Relaxed surfaces of La2InO2 (I4/mmm)

Miller indices refer to the conventional cell with roughly a = 4.1 Å, c = 14.2 Å. A slab's termination, or an adsorbate's site, needn't be the most stable one. Unless it was free, the lattice is the bulk crystal's, which may come from another functional.

A (001) slab (8 In, 16 La and 16 O atoms, net moment 0.1 μB), relaxed in r2SCAN:
40
Lattice="5.8248 0 0 0 11.6505 0 0 0 29.6556" pbc="T T F"
In 0 0.436 7.975
In 2.912 2.512 7.992
La 2.912 5.693 10.145
La 0 8.873 10.149
La 2.912 0.077 10.256
La 0 2.832 10.255
O 1.456 7.28 11.034
O 4.369 7.28 11.034
O 1.448 4.38 11.304
O 4.377 4.38 11.304
O 1.464 10.181 11.31
O 4.361 10.181 11.31
O 1.456 1.455 11.485
O 4.369 1.455 11.485
La 0 5.912 12.488
La 2.912 8.649 12.49
La 2.912 2.97 12.646
La 0 11.59 12.651
In 0 3.132 14.828
In 2.912 5.879 14.828
In 0 8.678 14.828
In 2.912 11.431 14.828
La 2.912 2.97 17.009
La 0 11.59 17.005
La 0 5.912 17.167
La 2.912 8.649 17.166
O 1.456 1.455 18.171
O 4.369 1.455 18.171
O 1.464 10.181 18.346
O 4.361 10.181 18.346
O 1.448 4.38 18.352
O 4.377 4.38 18.352
O 1.456 7.28 18.622
O 4.369 7.28 18.622
La 2.912 0.077 19.4
La 0 2.832 19.401
La 2.912 5.693 19.51
La 0 8.873 19.507
In 0 0.436 21.681
In 2.912 2.512 21.664

A (001) slab (4 In, 8 La and 8 O atoms, net moment 1.7 μB), relaxed in r2SCAN with the first 8 atoms held:
20
Lattice="5.8248 0 0 0 5.8253 0 0 0 27.3463" pbc="T T F"
In 0 0 12.518
In 2.912 2.913 12.518
La 2.912 0 14.828
La 0 2.913 14.828
O 1.456 1.456 16.022
O 4.369 1.456 16.022
O 1.456 4.369 16.022
O 4.369 4.369 16.022
La 0 0 7.95
La 2.912 2.913 8.003
O 1.446 1.446 9.003
O 4.379 1.446 9.003
O 1.446 4.38 9.003
O 4.379 4.38 9.003
La 2.912 0 10.348
La 0 2.913 10.347
La 5.824 0 17.179
La 2.911 2.912 17.152
In 2.452 0.006 19.651
In 1.214 2.922 20.05

A (103) slab (8 In, 16 La and 16 O atoms), relaxed in r2SCAN with the first 20 atoms held:
40
Lattice="8.2378 0 0 2.059 9.3425 0 0 0 26.4536" pbc="T T F"
O 4.119 6.523 10.91
O 8.238 6.523 10.91
In 2.06 1.171 11.682
In 6.179 1.171 11.682
La 4.119 4.265 11.664
La 8.238 4.265 11.664
La 2.06 7.419 11.7
La 6.179 7.419 11.7
O 2.06 5.161 12.454
O 6.179 5.161 12.454
O 4.119 3.799 13.999
O 8.238 3.799 13.999
La 4.12 1.541 14.754
La 8.238 1.541 14.754
La 2.06 4.695 14.789
La 6.179 4.695 14.789
In 4.119 7.789 14.772
In 8.238 7.789 14.772
O 2.06 2.437 15.544
O 6.179 2.437 15.544
O 4.118 9.117 7.867
O 8.237 9.117 7.867
La 4.118 0.663 8.519
La 8.237 0.663 8.519
La 4.118 6.889 8.624
La 8.237 6.889 8.624
In 2.061 3.708 8.797
In 6.179 3.708 8.797
O 2.061 7.784 9.316
O 6.18 7.784 9.316
O 4.119 1.176 17.138
O 8.237 1.176 17.138
In 4.119 5.252 17.657
In 8.237 5.252 17.657
La 2.061 2.071 17.83
La 6.18 2.071 17.83
La 2.061 8.296 17.935
La 6.18 8.296 17.935
O 4.12 9.186 18.586
O 8.239 9.186 18.586

A (105) slab (10 In, 20 La and 20 O atoms, net moment 2 μB), relaxed in r2SCAN with the first 20 atoms held:
50
Lattice="8.2378 0 0 -2.0603 12.4557 0 0 0 27.2269" pbc="T T F"
La 0 2.643 11.704
La 4.119 2.643 11.704
O 0 0.269 11.875
O 4.119 0.269 11.875
In 2.059 5.645 12.455
In 6.178 5.645 12.455
O 0 11.022 13.034
O 4.118 11.022 13.034
La 0 8.647 13.205
La 4.119 8.647 13.205
La 2.059 11.694 14.022
La 6.178 11.694 14.022
O 2.059 9.319 14.193
O 6.178 9.319 14.193
In 2.06 2.24 14.772
In 6.179 2.24 14.772
O 0 7.617 15.352
O 4.119 7.617 15.352
La 0 5.242 15.523
La 4.119 5.242 15.523
O 6.174 5.386 8.445
O 2.066 5.37 8.528
La 2.059 3.135 8.581
La 6.181 3.148 8.625
In -0.019 9.488 8.61
O 0.013 3.633 9.44
O 4.108 3.636 9.442
La -0.024 6.077 9.402
La 4.148 6.055 9.386
In 2.254 8.954 10.266
In 5.975 8.953 10.269
O 6.179 1.88 10.537
O 2.06 1.96 10.566
La -0.001 12.044 10.989
La 4.12 11.985 10.975
La 2.061 8.295 16.253
La 6.177 8.336 16.256
O 2.061 5.964 16.635
O 6.178 6.02 16.699
In -0.177 11.399 17.012
In 4.307 11.419 17.021
La 4.12 1.819 17.782
La 0.003 1.864 17.75
O 0.002 4.281 17.798
O 4.119 4.26 17.78
La 2.07 4.723 18.606
La 6.17 4.715 18.613
O 2.062 2.488 18.73
O 6.18 2.487 18.729
In 2.08 10.658 18.664

A (107) slab (12 In, 24 La and 24 O atoms), relaxed in r2SCAN with the first 24 atoms held:
60
Lattice="8.2378 0 0 2.0583 16.0292 0 0 0 25.8921" pbc="T T F"
La 4.118 15.59 10.869
La 8.237 15.59 10.869
La 2.059 8.989 11.421
La 6.178 8.989 11.421
O 2.059 11.364 11.595
O 6.178 11.364 11.595
In 4.119 2.423 12.046
In 8.238 2.423 12.046
O 4.119 9.512 12.496
O 8.238 9.512 12.496
La 4.119 11.886 12.67
La 8.238 11.886 12.67
La 2.06 5.285 13.222
La 6.179 5.285 13.222
O 2.059 7.659 13.396
O 6.178 7.659 13.396
In 2.059 14.748 13.846
In 6.178 14.748 13.846
O 4.119 5.807 14.297
O 8.238 5.807 14.297
La 4.119 8.182 14.471
La 8.238 8.182 14.471
La 2.06 1.58 15.023
La 6.179 1.58 15.023
La 8.235 0.543 7.89
La 4.128 0.552 7.894
O 4.118 2.775 8.112
O 8.246 2.765 8.102
In 6.072 6.891 8.606
In 8.095 9.08 8.676
O 2.061 0.864 8.795
O 6.183 0.888 8.792
La 6.194 3.312 9.136
La 2.062 3.262 9.157
O 2.05 14.995 9.62
O 6.187 14.997 9.616
La 2.026 12.681 9.665
La 6.207 12.675 9.658
In 8.625 6.304 9.934
In 3.94 6.089 10.365
O 4.118 13.088 10.491
O 8.236 13.156 10.586
O 6.18 4.015 15.306
O 2.061 4.083 15.401
In 2.238 11.082 15.527
In 5.791 10.867 15.959
La 4.153 4.49 16.228
La 8.209 4.496 16.234
O 4.128 2.176 16.272
O 8.229 2.174 16.276
La 4.116 13.909 16.735
La 8.222 13.859 16.756
O 2.059 0.278 17.097
O 6.174 0.254 17.1
In 6.321 8.091 17.216
In 8.344 10.28 17.286
O 2.06 14.396 17.78
O 6.17 14.405 17.79
La 4.122 0.599 18.002
La 8.23 0.59 17.998

A (107) slab (12 In, 24 La and 24 O atoms, net moment 2.7 μB), relaxed in r2SCAN with the first 24 atoms held:
60
Lattice="8.2378 0 0 2.0583 16.0292 0 0 0 25.8921" pbc="T T F"
La 4.118 15.59 10.869
La 8.237 15.59 10.869
La 2.059 8.989 11.421
La 6.178 8.989 11.421
O 2.059 11.364 11.595
O 6.178 11.364 11.595
In 4.119 2.423 12.046
In 8.238 2.423 12.046
O 4.119 9.512 12.496
O 8.238 9.512 12.496
La 4.119 11.886 12.67
La 8.238 11.886 12.67
La 2.06 5.285 13.222
La 6.179 5.285 13.222
O 2.059 7.659 13.396
O 6.178 7.659 13.396
In 2.059 14.748 13.846
In 6.178 14.748 13.846
O 4.119 5.807 14.297
O 8.238 5.807 14.297
La 4.119 8.182 14.471
La 8.238 8.182 14.471
La 2.06 1.58 15.023
La 6.179 1.58 15.023
La 4.12 0.649 7.954
La 8.237 0.657 7.957
O 4.12 2.895 8.184
O 8.238 2.904 8.189
In 8.251 9.293 8.717
In 4.108 9.385 8.723
O 2.061 0.978 8.845
O 6.178 0.979 8.849
La 2.064 3.386 9.228
La 6.174 3.388 9.229
O 2.059 15.019 9.597
O 6.177 15.018 9.6
La 2.062 12.646 9.654
La 6.175 12.645 9.655
In 4.115 6.506 9.796
In 8.238 6.426 9.98
O 4.118 13.159 10.581
O 8.238 13.153 10.575
O 2.06 4.012 15.311
O 6.179 4.018 15.317
In 6.178 10.745 15.912
In 2.063 10.665 16.096
La 4.116 4.525 16.238
La 8.241 4.526 16.237
O 4.119 2.151 16.295
O 8.239 2.153 16.292
La 4.114 13.785 16.664
La 8.242 13.783 16.663
O 2.059 0.164 17.047
O 6.18 0.163 17.044
In 2.07 7.786 17.169
In 6.165 7.878 17.175
O 2.059 14.276 17.708
O 6.178 14.267 17.703
La 4.121 0.485 17.936
La 8.237 0.493 17.938
